Relaxed structures: Imma Zn2SnO4(100) [spinel (110)] on F-43m TaRuSb(110)

1 cell of Zn2SnO4(100) on 2 of TaRuSb(110), with [010] along [001]; the film is strained by +0.3% and −1.5% in the plane and +0.5% along its normal. The learned potential PET-MAD placed the film on the substrate, for up to three pairs of terminations. DFT then relaxed up to 6 Å on each side of the interface, with the rest of the substrate held and the rest of the film rigid, and the same atoms of each slab alone.

The interface (64 O, 22 Ru, 22 Sb, 16 Sn, 22 Ta and 32 Zn atoms), relaxed in r2SCAN+rVV10:
178
Lattice="0 6.1405 0 -8.684 0 0 0 0 61.44" pbc="T T F"
Sb -8.681 2.966 6.569
Sb -4.339 2.966 6.569
Ru -6.508 4.646 6.88
Ru -2.166 4.646 6.88
Ta -8.682 6.138 6.881
Ta -4.34 6.138 6.881
Ru -4.342 1.496 8.921
Ru 0 1.496 8.921
Ta -6.511 3.086 8.851
Ta -2.169 3.086 8.851
Sb -6.513 0.018 8.976
Sb -2.171 0.018 8.976
Sb -4.342 3.068 11.064
Sb 0 3.068 11.064
Ru -6.513 4.607 11.098
Ru -2.171 4.607 11.098
Ta -8.682 6.13 11.11
Ta -4.34 6.13 11.11
Sb -6.513 0 13.248
Sb -2.171 0 13.248
Ru -4.342 1.535 13.248
Ru 0 1.535 13.248
Ta -6.513 3.07 13.248
Ta -2.171 3.07 13.248
Ta -4.342 0 15.419
Ta 0 0 15.419
Sb -4.342 3.07 15.419
Sb 0 3.07 15.419
Ru -6.513 4.605 15.419
Ru -2.171 4.605 15.419
Sb -6.513 0 17.59
Sb -2.171 0 17.59
Ru -4.342 1.535 17.59
Ru 0 1.535 17.59
Ta -6.513 3.07 17.59
Ta -2.171 3.07 17.59
Ta -4.342 0 19.761
Ta 0 0 19.761
Sb -4.342 3.07 19.761
Sb 0 3.07 19.761
Ru -6.513 4.605 19.761
Ru -2.171 4.605 19.761
Sb -6.513 0 21.932
Sb -2.171 0 21.932
Ru -4.342 1.535 21.932
Ru 0 1.535 21.932
Ta -6.513 3.07 21.932
Ta -2.171 3.07 21.932
Ta -4.344 0.007 24.11
Ta -0.002 0.011 24.112
Sb -4.346 3.073 24.097
Sb -0.001 3.077 24.092
Ru -6.514 4.611 24.098
Ru -2.174 4.609 24.091
Sb -6.511 0.042 26.244
Sb -2.18 0.025 26.234
Ru -4.335 1.567 26.308
Ru -0.013 1.565 26.293
Ta -6.524 3.08 26.27
Ta -2.167 3.071 26.269
Sb -4.349 3.244 28.34
Ru -6.511 4.677 28.349
Ru -2.173 4.651 28.348
Sb -0.004 3.195 28.398
Ta -4.298 0.021 28.502
Ta -0.045 6.11 28.456
O -4.356 1.016 30.07
O -8.681 0.693 30.176
Zn -2.066 6.123 30.466
Sn -6.601 6.029 30.563
O -6.46 1.342 31.887
O -2.311 1.304 32.023
O -6.652 4.582 31.954
O -1.86 4.564 32.028
Zn -4.535 1.477 32.056
Zn -8.493 4.429 32.254
Sn -2.167 2.933 33.326
Zn -7.652 1.372 33.41
O -4.199 2.924 33.354
Zn -5.376 4.517 33.428
O -4.22 6.104 33.448
O -0.143 2.947 33.489
Sn -2.175 6.013 33.52
O -0.131 5.947 33.575
O -2.184 4.428 34.844
O -2.221 1.456 34.852
Zn -4.325 1.428 34.968
Zn -0.066 4.458 35.024
O -6.47 1.414 35.059
O -6.548 4.472 35.066
Zn -0.962 1.414 36.46
O -4.48 2.839 36.461
Sn -6.52 2.942 36.46
O -8.56 3.046 36.458
Zn -3.395 4.47 36.46
O -8.561 5.91 36.46
Sn -6.521 6.013 36.46
O -4.48 6.115 36.458
O -6.508 1.409 37.873
O -6.533 4.476 37.872
Zn -4.35 1.407 37.963
Zn -0.007 4.477 37.963
O -2.191 1.406 38.055
O -2.166 4.479 38.055
Zn -7.737 1.4 39.468
O -4.219 2.84 39.468
Sn -2.179 2.943 39.467
O -0.138 3.044 39.466
Zn -5.304 4.485 39.468
O -0.138 5.909 39.469
Sn -2.178 6.013 39.468
O -4.218 6.116 39.466
O -2.191 1.406 40.879
O -2.166 4.479 40.88
Zn -4.35 1.407 40.971
Zn -0.008 4.477 40.971
O -6.508 1.409 41.063
O -6.533 4.477 41.063
Zn -0.962 1.414 42.476
O -4.48 2.839 42.477
Sn -6.52 2.942 42.475
O -8.56 3.046 42.473
Zn -3.395 4.47 42.476
O -8.561 5.91 42.476
Sn -6.521 6.013 42.475
O -4.48 6.115 42.474
O -6.508 1.409 43.888
O -6.533 4.476 43.887
Zn -4.35 1.407 43.979
Zn -0.007 4.477 43.979
O -2.191 1.406 44.071
O -2.166 4.479 44.07
Zn -7.737 1.4 45.484
O -4.219 2.84 45.484
Sn -2.179 2.943 45.483
O -0.138 3.044 45.481
Zn -5.304 4.485 45.483
O -0.138 5.909 45.484
Sn -2.178 6.013 45.483
O -4.218 6.116 45.481
O -2.191 1.406 46.895
O -2.166 4.479 46.896
Zn -4.35 1.407 46.986
Zn -0.008 4.477 46.986
O -6.508 1.409 47.078
O -6.533 4.477 47.078
Zn -0.962 1.414 48.491
O -4.48 2.839 48.492
Sn -6.52 2.942 48.491
O -8.56 3.046 48.489
Zn -3.395 4.47 48.491
O -8.561 5.91 48.491
Sn -6.521 6.013 48.491
O -4.48 6.115 48.489
O -6.472 1.404 49.871
O -6.536 4.482 49.9
Zn -4.334 1.389 50
Zn -0.051 4.48 49.951
O -2.214 1.383 50.123
O -2.202 4.521 50.085
Zn -7.72 1.422 51.413
O -0.161 3.01 51.435
O -0.138 5.954 51.438
O -4.245 2.829 51.515
Sn -2.226 2.977 51.46
Zn -5.349 4.472 51.574
Sn -2.162 6.002 51.594
O -4.195 6.095 51.639
Zn -8.455 4.543 52.786
O -1.881 4.428 52.9
O -6.662 1.305 52.974
Zn -4.608 1.331 52.999
O -2.212 1.459 52.963
O -6.574 4.417 53.08
Zn -1.053 2.291 54.092
Sn -6.539 2.808 54.255
O -4.736 2.287 54.699
O -8.398 3.181 54.869

The strained slab of Imma Zn2SnO4(100) [spinel (110)] alone (64 O, 16 Sn and 32 Zn atoms), relaxed in r2SCAN+rVV10:
112
Lattice="0 6.1405 0 -8.684 0 0 0 0 38.4" pbc="T T F"
O -4.693 6.113 6.743
O -8.321 5.352 7.046
Sn -6.514 5.862 7.459
Zn -3.383 5.317 7.645
O -6.463 1.332 8.634
Zn -8.434 4.405 8.743
O -2.516 1.402 8.839
O -6.38 4.384 8.768
O -2.19 4.554 8.78
Zn -4.612 1.512 8.997
O -0.179 3.04 10.091
Zn -7.692 1.42 10.153
Sn -2.212 2.965 10.153
O -0.132 5.927 10.211
O -4.233 2.916 10.33
Zn -5.343 4.522 10.341
O -4.21 6.106 10.312
Sn -2.149 6.078 10.261
O -2.166 1.474 11.648
O -2.155 4.485 11.612
Zn -0.046 4.499 11.739
O -6.523 1.444 11.838
Zn -4.308 1.438 11.803
O -6.594 4.507 11.873
O -4.5 0.007 13.248
Zn -0.982 1.447 13.249
Sn -6.54 2.975 13.249
O -8.579 3.078 13.247
Zn -3.415 4.503 13.25
O -8.581 5.943 13.25
Sn -6.541 6.046 13.249
O -4.5 2.872 13.25
O -6.527 1.442 14.662
O -6.553 4.509 14.661
Zn -4.369 1.44 14.753
O -2.21 1.439 14.845
O -2.185 4.512 14.844
Zn -0.027 4.51 14.753
O -4.237 0.008 16.255
Zn -7.757 1.433 16.258
O -4.239 2.872 16.257
Sn -2.199 2.976 16.257
O -0.158 3.077 16.255
Zn -5.324 4.518 16.257
O -0.158 5.942 16.258
Sn -2.198 6.045 16.257
O -2.211 1.439 17.669
O -2.185 4.512 17.67
Zn -4.369 1.44 17.76
Zn -0.027 4.51 17.76
O -6.527 1.442 17.852
O -6.552 4.51 17.852
O -4.5 0.007 19.263
Zn -0.982 1.447 19.265
O -4.5 2.872 19.266
Sn -6.54 2.975 19.265
O -8.579 3.078 19.263
Zn -3.415 4.503 19.265
O -8.581 5.943 19.265
Sn -6.541 6.046 19.265
O -6.527 1.442 20.677
O -6.553 4.509 20.676
Zn -4.369 1.44 20.768
Zn -0.027 4.51 20.768
O -2.21 1.439 20.86
O -2.185 4.512 20.86
O -4.237 0.008 22.27
Zn -7.757 1.433 22.273
O -4.239 2.872 22.273
Sn -2.199 2.976 22.272
O -0.158 3.077 22.271
Zn -5.324 4.518 22.273
O -0.158 5.942 22.274
Sn -2.198 6.045 22.273
O -2.211 1.439 23.684
O -2.185 4.512 23.685
Zn -4.369 1.44 23.776
Zn -0.027 4.51 23.776
O -6.527 1.442 23.867
O -6.552 4.51 23.868
O -4.5 0.007 25.278
Zn -0.982 1.447 25.28
O -4.5 2.872 25.281
Sn -6.54 2.975 25.28
O -8.579 3.078 25.278
Zn -3.415 4.503 25.281
O -8.581 5.943 25.281
Sn -6.541 6.046 25.28
O -6.492 1.437 26.66
O -6.556 4.515 26.69
Zn -0.071 4.513 26.741
Zn -4.353 1.422 26.789
O -2.234 1.416 26.912
O -2.221 4.553 26.874
Zn -7.74 1.455 28.202
Sn -2.245 3.01 28.25
O -0.181 3.043 28.224
O -0.158 5.987 28.227
O -4.265 2.861 28.304
Zn -5.369 4.505 28.363
Sn -2.182 6.035 28.384
O -4.215 6.128 28.428
Zn -8.475 4.576 29.575
O -1.901 4.461 29.689
O -6.682 1.338 29.763
Zn -4.628 1.364 29.788
O -2.232 1.492 29.752
O -6.593 4.45 29.87
Zn -1.072 2.324 30.881
Sn -6.559 2.841 31.044
O -4.755 2.32 31.488
O -8.418 3.214 31.658

The interface (64 O, 22 Ru, 22 Sb, 16 Sn, 22 Ta and 32 Zn atoms), relaxed in r2SCAN+rVV10:
178
Lattice="0 6.1405 0 -8.684 0 0 0 0 60.48" pbc="T T F"
Sb -8.681 2.966 6.507
Sb -4.339 2.966 6.507
Ru -6.508 4.646 6.818
Ru -2.166 4.646 6.818
Ta -8.682 6.138 6.819
Ta -4.34 6.138 6.819
Ta -6.511 3.086 8.789
Ta -2.169 3.086 8.789
Sb -6.513 0.018 8.914
Sb -2.171 0.018 8.914
Ru -4.342 1.496 8.859
Ru 0 1.496 8.859
Sb -4.342 3.068 11.001
Sb 0 3.068 11.001
Ru -6.513 4.607 11.036
Ru -2.171 4.607 11.036
Ta -8.682 6.13 11.047
Ta -4.34 6.13 11.047
Sb -6.513 0 13.186
Sb -2.171 0 13.186
Ru -4.342 1.535 13.186
Ru 0 1.535 13.186
Ta -6.513 3.07 13.186
Ta -2.171 3.07 13.186
Ta -4.342 0 15.357
Ta 0 0 15.357
Sb -4.342 3.07 15.357
Sb 0 3.07 15.357
Ru -6.513 4.605 15.357
Ru -2.171 4.605 15.357
Sb -6.513 0 17.528
Sb -2.171 0 17.528
Ru -4.342 1.535 17.528
Ru 0 1.535 17.528
Ta -6.513 3.07 17.528
Ta -2.171 3.07 17.528
Ta -4.342 0 19.699
Ta 0 0 19.699
Sb -4.342 3.07 19.699
Sb 0 3.07 19.699
Ru -6.513 4.605 19.699
Ru -2.171 4.605 19.699
Sb -6.513 0 21.87
Sb -2.171 0 21.87
Ru -4.342 1.535 21.87
Ru 0 1.535 21.87
Ta -6.513 3.07 21.87
Ta -2.171 3.07 21.87
Ta -8.675 0 24.042
Sb -4.364 3.05 24.045
Sb -0.004 3.074 24.007
Ru -2.183 4.583 24.011
Ru -6.523 4.612 24.07
Ta -4.352 6.123 24.066
Sb -2.114 6.136 26.144
Ru -8.682 1.548 26.157
Ru -4.333 1.473 26.226
Ta -6.583 3.079 26.206
Ta -2.152 3.08 26.174
Sb -6.553 6.134 26.319
Sb -4.516 3.26 28.113
Ru -2.172 4.59 28.203
Sb -8.672 2.962 28.361
Ta -4.072 0.234 28.469
Ru -6.683 4.745 28.568
Ta -0.085 6.077 28.739
O -3.043 1.099 29.978
O -2.736 4.324 30.203
Zn -5.4 4.368 30.6
O -0.528 5.993 30.689
Zn -7.948 4.227 30.954
Sn -2.505 2.75 31.377
O -0.501 2.792 31.512
Sn -2.461 5.837 31.463
Zn -5.489 1.232 31.742
O -4.547 2.874 31.664
O -4.519 5.755 31.733
O -2.394 1.237 32.819
O -2.435 4.33 32.892
Zn -0.303 1.475 32.959
O -6.893 1.3 33.071
O -6.785 4.35 33.091
Zn -4.484 4.33 33.196
O -0.203 6.055 34.381
Zn -3.648 1.266 34.497
Sn -6.82 2.843 34.497
O -0.174 2.75 34.54
O -4.766 2.876 34.549
Zn -1.247 4.383 34.476
O -4.794 5.827 34.55
Sn -6.85 5.885 34.469
O -6.836 1.298 35.902
O -6.811 4.365 35.903
Zn -0.31 1.297 35.994
Zn -4.653 4.367 35.994
O -2.468 1.294 36.085
O -2.494 4.367 36.086
Zn -5.607 1.289 37.498
O -0.441 2.729 37.496
Sn -2.482 2.831 37.498
O -4.522 2.934 37.498
Zn -8.04 4.374 37.498
O -4.521 5.799 37.496
Sn -2.481 5.902 37.498
O -0.441 6.005 37.499
O -2.469 1.295 38.91
O -2.494 4.368 38.91
Zn -0.311 1.297 39.001
Zn -4.652 4.367 39.001
O -6.836 1.297 39.093
O -6.81 4.365 39.093
Zn -3.698 1.304 40.506
O -0.179 2.728 40.504
Sn -6.823 2.832 40.506
O -4.783 2.935 40.507
Zn -1.265 4.359 40.506
O -4.783 5.8 40.504
Sn -6.824 5.901 40.506
O -0.18 6.005 40.506
O -6.836 1.298 41.917
O -6.811 4.365 41.918
Zn -0.31 1.297 42.009
Zn -4.653 4.367 42.009
O -2.468 1.294 42.101
O -2.494 4.367 42.101
Zn -5.607 1.289 43.514
O -0.441 2.729 43.512
Sn -2.482 2.831 43.513
O -4.522 2.934 43.514
Zn -8.04 4.374 43.514
O -4.521 5.799 43.511
Sn -2.481 5.902 43.514
O -0.441 6.005 43.515
O -2.469 1.295 44.926
O -2.494 4.368 44.925
Zn -0.311 1.297 45.017
Zn -4.652 4.367 45.017
O -6.836 1.297 45.109
O -6.81 4.365 45.108
Zn -3.698 1.304 46.522
O -0.179 2.728 46.519
Sn -6.823 2.832 46.521
O -4.783 2.935 46.522
Zn -1.265 4.359 46.521
O -4.783 5.8 46.519
Sn -6.824 5.901 46.521
O -0.18 6.005 46.522
O -6.836 1.298 47.933
O -6.811 4.365 47.934
Zn -0.31 1.297 48.025
Zn -4.653 4.367 48.025
O -2.468 1.294 48.116
O -2.494 4.367 48.116
O -0.442 2.744 49.529
Sn -2.492 2.829 49.509
O -4.529 2.926 49.528
O -4.529 5.806 49.528
Sn -2.492 5.902 49.509
O -0.441 5.988 49.532
Zn -5.663 1.295 49.595
Zn -7.977 4.365 49.562
O -2.436 1.296 50.913
O -2.498 4.366 50.913
Zn -0.203 1.296 50.977
Zn -4.678 4.364 51.118
O -6.859 1.294 51.239
O -6.874 4.364 51.194
Zn -3.962 1.293 52.124
Zn -1.071 4.365 52.199
O -4.749 2.912 52.497
O -4.749 5.815 52.496
O -0.298 2.715 52.578
O -0.297 6.014 52.58
Sn -6.743 2.869 52.723
Sn -6.744 5.859 52.724
Zn -0.25 1.296 53.825
O -7.031 1.294 54.019
O -7.004 4.364 53.973

The strained slab of Imma Zn2SnO4(100) [spinel (110)] alone (64 O, 16 Sn and 32 Zn atoms), relaxed in r2SCAN+rVV10:
112
Lattice="0 6.1405 0 -8.684 0 0 0 0 38.4" pbc="T T F"
O -2.694 1.279 7.235
O -2.723 4.35 7.193
Zn -4.645 4.35 7.367
Sn -2.445 2.777 8.488
Sn -2.444 5.923 8.488
O -4.667 2.933 8.631
O -4.667 5.767 8.632
O -0.453 2.735 8.712
O -0.452 5.965 8.713
Zn -5.429 1.28 9.031
Zn -8.347 4.349 9.124
O -2.575 1.28 10.014
O -2.552 4.35 9.977
Zn -0.368 1.28 10.089
Zn -4.577 4.351 10.232
O -6.872 1.28 10.302
O -6.809 4.351 10.305
Zn -1.363 4.351 11.62
Zn -3.669 1.28 11.653
O -0.217 2.723 11.675
Sn -6.866 2.817 11.704
O -4.819 2.902 11.679
O -4.82 5.8 11.68
Sn -6.866 5.885 11.705
O -0.217 5.979 11.678
O -6.87 1.282 13.093
O -6.845 4.35 13.094
Zn -0.345 1.281 13.185
Zn -4.687 4.351 13.185
O -2.503 1.279 13.277
O -2.528 4.352 13.277
Zn -5.641 1.274 14.69
O -0.475 2.714 14.688
Sn -2.516 2.816 14.689
O -4.556 2.919 14.69
Zn -8.074 4.358 14.69
O -4.555 5.783 14.687
Sn -2.515 5.886 14.689
O -0.475 5.99 14.691
O -2.503 1.279 16.102
O -2.528 4.353 16.101
Zn -0.345 1.281 16.193
Zn -4.687 4.351 16.193
O -6.87 1.282 16.285
O -6.845 4.349 16.284
Zn -3.732 1.288 17.698
O -0.213 2.713 17.695
Sn -6.858 2.816 17.697
O -4.817 2.92 17.698
Zn -1.299 4.344 17.697
O -4.817 5.784 17.695
Sn -6.858 5.886 17.697
O -0.214 5.989 17.698
O -6.87 1.282 19.109
O -6.845 4.35 19.11
Zn -0.345 1.281 19.201
Zn -4.687 4.351 19.201
O -2.503 1.279 19.292
O -2.528 4.352 19.292
Zn -5.641 1.274 20.705
O -0.475 2.714 20.703
Sn -2.516 2.816 20.705
O -4.556 2.919 20.705
Zn -8.074 4.358 20.705
O -4.555 5.783 20.703
Sn -2.515 5.886 20.705
O -0.475 5.99 20.706
O -2.503 1.279 22.117
O -2.528 4.353 22.116
Zn -0.345 1.281 22.208
Zn -4.687 4.351 22.208
O -6.87 1.282 22.3
O -6.845 4.349 22.3
Zn -3.732 1.288 23.713
O -0.213 2.713 23.711
Sn -6.858 2.816 23.713
O -4.817 2.92 23.714
Zn -1.299 4.344 23.713
O -4.817 5.784 23.711
Sn -6.858 5.886 23.712
O -0.214 5.989 23.713
O -6.87 1.282 25.124
O -6.845 4.35 25.125
Zn -0.345 1.281 25.216
Zn -4.687 4.351 25.216
O -2.503 1.279 25.308
O -2.528 4.352 25.308
O -0.476 2.728 26.72
Sn -2.526 2.814 26.7
O -4.563 2.91 26.72
O -4.563 5.79 26.72
Sn -2.526 5.887 26.701
O -0.475 5.972 26.723
Zn -5.697 1.279 26.786
Zn -8.012 4.349 26.753
O -2.47 1.28 28.104
O -2.532 4.35 28.105
Zn -0.238 1.28 28.169
Zn -4.712 4.348 28.309
O -6.894 1.278 28.43
O -6.909 4.348 28.385
Zn -3.996 1.277 29.315
Zn -1.105 4.35 29.39
O -4.783 2.896 29.689
O -4.784 5.799 29.688
O -0.332 2.7 29.77
O -0.331 5.999 29.772
Sn -6.778 2.853 29.914
Sn -6.778 5.844 29.915
Zn -0.284 1.28 31.017
O -7.065 1.279 31.21
O -7.039 4.349 31.164
